Relaxed surfaces of ZnAlAsS (Pmn21)

Miller indices refer to the conventional cell with roughly a = 3.9 Å, b = 7.8 Å, c = 5.5 Å. A slab's termination, or an adsorbate's site, needn't be the most stable one. Unless it was free, the lattice is the bulk crystal's, which may come from another functional.

A (010) slab (4 Al, 4 As, 4 S and 4 Zn atoms), relaxed in r2SCAN:
16
Lattice="3.9343 0 0 0 5.5271 0 0 0 27.6564" pbc="T T F"
S 0 1.302 6.911
Zn 1.967 2.407 7.434
Al 0 0.115 8.86
As 1.967 4.246 8.934
As 0 1.457 10.919
Al 1.967 2.875 10.96
Zn 0 5.502 12.821
S 1.967 4.126 12.901
S 0 1.362 14.756
Zn 1.967 2.738 14.835
Al 0 0.111 16.696
As 1.967 4.221 16.737
As 0 1.482 18.723
Al 1.967 2.879 18.796
Zn 0 5.17 20.223
S 1.967 4.065 20.746
